Relaxed structures from a DFT study of the reaction O-AlMe2* + O → O-AlMe(CH2)* + OH (hydrogen abstraction by a radical; following O-H* + AlMe3 → O-AlMe2* + CH4; the grafted Al is bonded to one O and one OH of the surface) on α-cristobalite SiO2(101) with 4.9 single silanols per nm²

They can include metastable forms and reference structures, such as a clean host or a free molecule. Learned potentials proposed many of the starting structures, and made any amorphous part.

A slab (AlC2H20O64Si32, net moment 1 μB), relaxed in r2SCAN+rVV10 with the first 40 atoms held:
119
Lattice="12.8567 0 0 -2.0524 12.6918 0 0 0 25" pbc="T T F"
H 7.08 2.814 6
H 3.353 5.987 6
H -0.375 9.16 6
H 8.755 12.333 6
H 1.73 0.184 6.474
H 10.859 3.357 6.474
H 7.132 6.53 6.474
H 3.405 9.703 6.474
O 5.86 1.102 7.332
O 2.133 4.275 7.332
O 11.262 7.448 7.332
O 7.535 10.621 7.332
Si 6.589 2.542 7.355
Si 2.862 5.715 7.355
Si -0.866 8.888 7.355
Si 8.264 12.061 7.355
Si 2.254 0.295 7.843
O 9.267 0.518 7.774
Si 11.383 3.467 7.843
O 5.539 3.691 7.774
Si 7.656 6.64 7.843
O 1.812 6.864 7.774
Si 3.929 9.813 7.843
O 10.941 10.037 7.774
O 0 2.816 7.898
O 9.129 5.989 7.898
O 5.402 9.162 7.898
O 1.675 12.335 7.898
Si 5.232 0.017 8.345
O 2.383 1.84 8.29
Si 1.505 3.19 8.345
O 11.512 5.013 8.29
Si 10.634 6.363 8.345
O 7.785 8.186 8.29
Si 6.907 9.536 8.345
O 4.058 11.358 8.29
O 7.806 2.577 8.414
O 4.078 5.75 8.414
O 0.351 8.923 8.414
O 9.481 12.096 8.414
Si 1.644 8.063 8.847
Si 9.106 1.719 8.856
O 10.407 2.674 8.865
Si 5.377 4.895 8.857
O 6.682 5.847 8.864
O 2.954 9.013 8.865
Si 10.784 11.237 8.854
O -0.776 12.199 8.861
O 5.234 0.664 9.824
O 1.529 3.835 9.82
O 10.643 7.003 9.824
O 6.963 10.155 9.832
O 1.397 7.464 10.324
O 8.916 1.155 10.365
O 5.184 4.368 10.375
O 10.621 10.659 10.352
O 0.054 2.176 11.222
O 5.487 8.497 11.246
O 1.741 11.678 11.234
Si 4.554 0.408 11.264
Si 0.846 3.588 11.254
O 9.206 5.336 11.251
Si 9.983 6.761 11.271
Si 6.305 9.894 11.272
O 3.563 1.622 11.637
O -0.173 4.795 11.583
O 8.963 7.964 11.618
O 5.274 11.112 11.566
Si 1.897 7.673 11.845
Si 9.394 1.36 11.902
Si 5.639 4.558 11.92
Si -1.759 10.881 11.888
O 3.368 7.021 12.011
O 10.865 0.765 12.158
O 7.115 3.959 12.155
O 2.057 9.231 12.209
O -0.296 10.27 12.166
O -1.657 12.455 12.24
O 9.465 2.918 12.306
Si 4.874 7.482 12.347
O 5.758 0.426 12.365
Si 12.421 1.135 12.373
O 1.999 3.604 12.386
Si 8.664 4.318 12.397
O 5.729 6.114 12.373
O 11.149 6.78 12.39
O 7.428 9.913 12.428
Si 1.264 10.636 12.408
Si -0.398 5.905 12.744
Si 5.022 12.257 12.661
O 8.346 0.532 12.842
Si 3.319 2.755 12.776
O 0.879 6.895 12.835
Si 8.786 9.084 12.787
O 10.017 10.128 12.821
O 4.598 3.744 12.851
O 4.983 8.332 13.744
O -0.192 1.824 13.829
O 1.638 11.272 13.814
O 8.871 5.017 13.854
H 5.002 10.526 14.124
O 4.623 11.424 14.069
H 0.711 1.763 14.174
O 2.941 2.096 14.206
H 9.778 5.043 14.188
O -0.746 5.168 14.153
O 8.65 8.392 14.238
H -0.394 4.282 14.293
H 8.498 7.442 14.27
H 4.6 7.968 14.547
H 3.57 1.49 14.644
Al 2.883 11.434 15.026
H 5.733 1.283 15.608
H 2.762 8.934 15.565
C 4.971 0.528 15.814
C 3.118 9.817 16.108
H 4.153 9.636 16.42
H 4.35 0.847 16.652
H 2.531 9.86 17.03

A slab (AlC2H20O64Si32, net moment 1 μB), relaxed in r2SCAN+rVV10 with the first 40 atoms held:
119
Lattice="12.8567 0 0 -2.0524 12.6918 0 0 0 25" pbc="T T F"
H 7.08 2.814 6
H 3.353 5.987 6
H -0.375 9.16 6
H 8.755 12.333 6
H 1.73 0.184 6.474
H 10.859 3.357 6.474
H 7.132 6.53 6.474
H 3.405 9.703 6.474
O 5.86 1.102 7.332
O 2.133 4.275 7.332
O 11.262 7.448 7.332
O 7.535 10.621 7.332
Si 6.589 2.542 7.355
Si 2.862 5.715 7.355
Si -0.866 8.888 7.355
Si 8.264 12.061 7.355
Si 2.254 0.295 7.843
O 9.267 0.518 7.774
Si 11.383 3.467 7.843
O 5.539 3.691 7.774
Si 7.656 6.64 7.843
O 1.812 6.864 7.774
Si 3.929 9.813 7.843
O 10.941 10.037 7.774
O 0 2.816 7.898
O 9.129 5.989 7.898
O 5.402 9.162 7.898
O 1.675 12.335 7.898
Si 5.232 0.017 8.345
O 2.383 1.84 8.29
Si 1.505 3.19 8.345
O 11.512 5.013 8.29
Si 10.634 6.363 8.345
O 7.785 8.186 8.29
Si 6.907 9.536 8.345
O 4.058 11.358 8.29
O 7.806 2.577 8.414
O 4.078 5.75 8.414
O 0.351 8.923 8.414
O 9.481 12.096 8.414
Si 1.644 8.063 8.847
Si 9.105 1.719 8.856
O 10.407 2.673 8.865
Si 5.377 4.896 8.859
O 6.683 5.846 8.863
O 2.954 9.013 8.866
Si 10.784 11.238 8.854
O -0.776 12.2 8.86
O 5.234 0.659 9.828
O 1.529 3.838 9.818
O 10.643 7.001 9.825
O 6.971 10.156 9.83
O 1.394 7.463 10.323
O 8.911 1.153 10.363
O 5.182 4.377 10.38
O 10.626 10.663 10.353
O 0.049 2.177 11.215
Si 0.839 3.591 11.248
O 5.5 8.481 11.226
O 1.732 11.681 11.241
Si 4.557 0.404 11.27
O 9.205 5.333 11.256
Si 9.98 6.76 11.272
Si 6.307 9.884 11.266
O 3.574 1.623 11.649
O -0.181 4.797 11.575
O 8.962 7.966 11.613
O 5.271 11.1 11.553
Si 1.89 7.672 11.846
Si 9.386 1.354 11.902
Si 5.635 4.572 11.926
Si 11.094 10.887 11.892
O 3.363 7.026 12.015
O 10.861 0.764 12.151
O 7.108 3.967 12.161
O 2.048 9.23 12.209
O -0.302 10.277 12.182
O -1.66 12.462 12.244
O 9.452 2.911 12.308
Si 4.868 7.494 12.346
O 5.758 0.407 12.374
Si 12.414 1.14 12.367
O 1.993 3.607 12.379
Si 8.66 4.317 12.402
O 5.725 6.125 12.382
O 11.145 6.782 12.39
O 7.421 9.903 12.431
Si 1.261 10.637 12.415
Si -0.405 5.902 12.742
Si 5.025 12.235 12.662
O 8.345 0.515 12.839
Si 3.315 2.767 12.772
O 0.874 6.891 12.835
Si 8.786 9.082 12.786
O 10.008 10.136 12.819
O 4.59 3.758 12.854
O 4.971 8.367 13.727
O -0.206 1.84 13.821
O 1.65 11.267 13.821
O 8.871 5.012 13.859
O -0.753 5.155 14.146
H 5.006 10.466 14.067
O 4.645 11.376 14.06
H 0.694 1.778 14.172
O 2.923 2.119 14.207
H 9.779 5.038 14.193
O 8.671 8.386 14.236
H -0.415 4.261 14.271
H 8.496 7.44 14.272
H 4.372 8.186 14.462
H 3.535 1.525 14.656
Al 2.908 11.339 15.028
H 5.388 1.19 15.341
H 2.383 8.845 15.936
C 5.045 0.361 15.972
C 3.125 9.644 15.967
H 4.101 0.658 16.442
H 3.904 9.419 16.697
H 5.772 0.307 16.789

A slab (AlC2H20O64Si32, net moment 1 μB), relaxed in r2SCAN+rVV10 with the first 40 atoms held:
119
Lattice="12.8567 0 0 -2.0524 12.6918 0 0 0 25" pbc="T T F"
H 7.08 2.814 6
H 3.353 5.987 6
H -0.375 9.16 6
H 8.755 12.333 6
H 1.73 0.184 6.474
H 10.859 3.357 6.474
H 7.132 6.53 6.474
H 3.405 9.703 6.474
O 5.86 1.102 7.332
O 2.133 4.275 7.332
O 11.262 7.448 7.332
O 7.535 10.621 7.332
Si 6.589 2.542 7.355
Si 2.862 5.715 7.355
Si -0.866 8.888 7.355
Si 8.264 12.061 7.355
Si 2.254 0.294 7.843
O 9.266 0.518 7.774
Si 11.383 3.467 7.843
O 5.539 3.691 7.774
Si 7.656 6.64 7.843
O 1.812 6.864 7.774
Si 3.929 9.813 7.843
O 10.942 10.037 7.774
O 0 2.816 7.898
O 9.129 5.989 7.898
O 5.402 9.162 7.898
O 1.675 12.335 7.898
Si 5.232 0.017 8.345
O 2.383 1.84 8.29
Si 1.505 3.19 8.345
O 11.512 5.013 8.29
Si 10.634 6.363 8.345
O 7.785 8.186 8.29
Si 6.907 9.536 8.345
O 4.058 11.358 8.29
O 7.806 2.577 8.414
O 4.078 5.75 8.414
O 0.351 8.923 8.414
O 9.48 12.096 8.414
Si 1.644 8.063 8.847
Si 9.105 1.719 8.856
O 10.408 2.673 8.866
Si 5.377 4.896 8.859
O 6.682 5.846 8.864
O 2.954 9.013 8.866
Si 10.783 11.238 8.854
O -0.776 12.199 8.861
O 5.239 0.66 9.828
O 1.529 3.836 9.82
O 10.639 6.999 9.827
O 6.972 10.159 9.829
O 1.396 7.462 10.322
O 8.912 1.151 10.363
O 5.18 4.374 10.378
O 10.622 10.661 10.352
O 0.052 2.175 11.217
O 5.512 8.47 11.219
O 1.736 11.676 11.228
Si 4.561 0.399 11.267
Si 0.845 3.587 11.253
O 9.217 5.327 11.266
Si 9.985 6.757 11.278
Si 6.309 9.879 11.264
O 3.575 1.615 11.647
O -0.172 4.793 11.587
O 8.965 7.958 11.628
O 5.268 11.089 11.556
Si 1.898 7.672 11.843
Si 9.389 1.347 11.901
Si 5.639 4.564 11.923
Si -1.759 10.884 11.889
O 3.371 7.026 12.009
O 10.864 0.756 12.147
O 7.113 3.957 12.149
O 2.057 9.23 12.204
O -0.298 10.27 12.168
O -1.654 12.458 12.241
O 9.456 2.903 12.312
Si 4.877 7.487 12.341
O 5.759 0.398 12.375
Si 12.417 1.134 12.367
O 1.999 3.598 12.383
Si 8.662 4.308 12.405
O 5.73 6.117 12.38
O 11.157 6.782 12.391
O 7.425 9.902 12.427
Si 1.264 10.635 12.403
Si -0.394 5.904 12.748
Si 5.026 12.227 12.663
O 8.348 0.505 12.837
Si 3.322 2.757 12.773
O 0.885 6.893 12.836
Si 8.791 9.085 12.79
O 10.015 10.134 12.82
O 4.598 3.747 12.853
O 4.987 8.357 13.723
O -0.207 1.83 13.823
O 1.647 11.272 13.807
O 8.854 4.996 13.866
H 5.028 10.47 14.078
O 4.649 11.371 14.064
H 0.691 1.766 14.177
O 2.937 2.104 14.208
H 9.759 5.053 14.202
O -0.733 5.171 14.16
H -0.399 4.276 14.292
H 8.393 7.496 14.31
O 8.684 8.411 14.252
H 4.344 8.23 14.435
H 3.544 1.495 14.644
Al 2.903 11.297 15.019
H 5.383 1.135 15.418
H 2.372 8.756 15.783
C 3.106 9.558 15.885
C 5.021 0.288 16.016
H 4.063 0.574 16.462
H 3.85 9.305 16.642
H 5.723 0.212 16.852
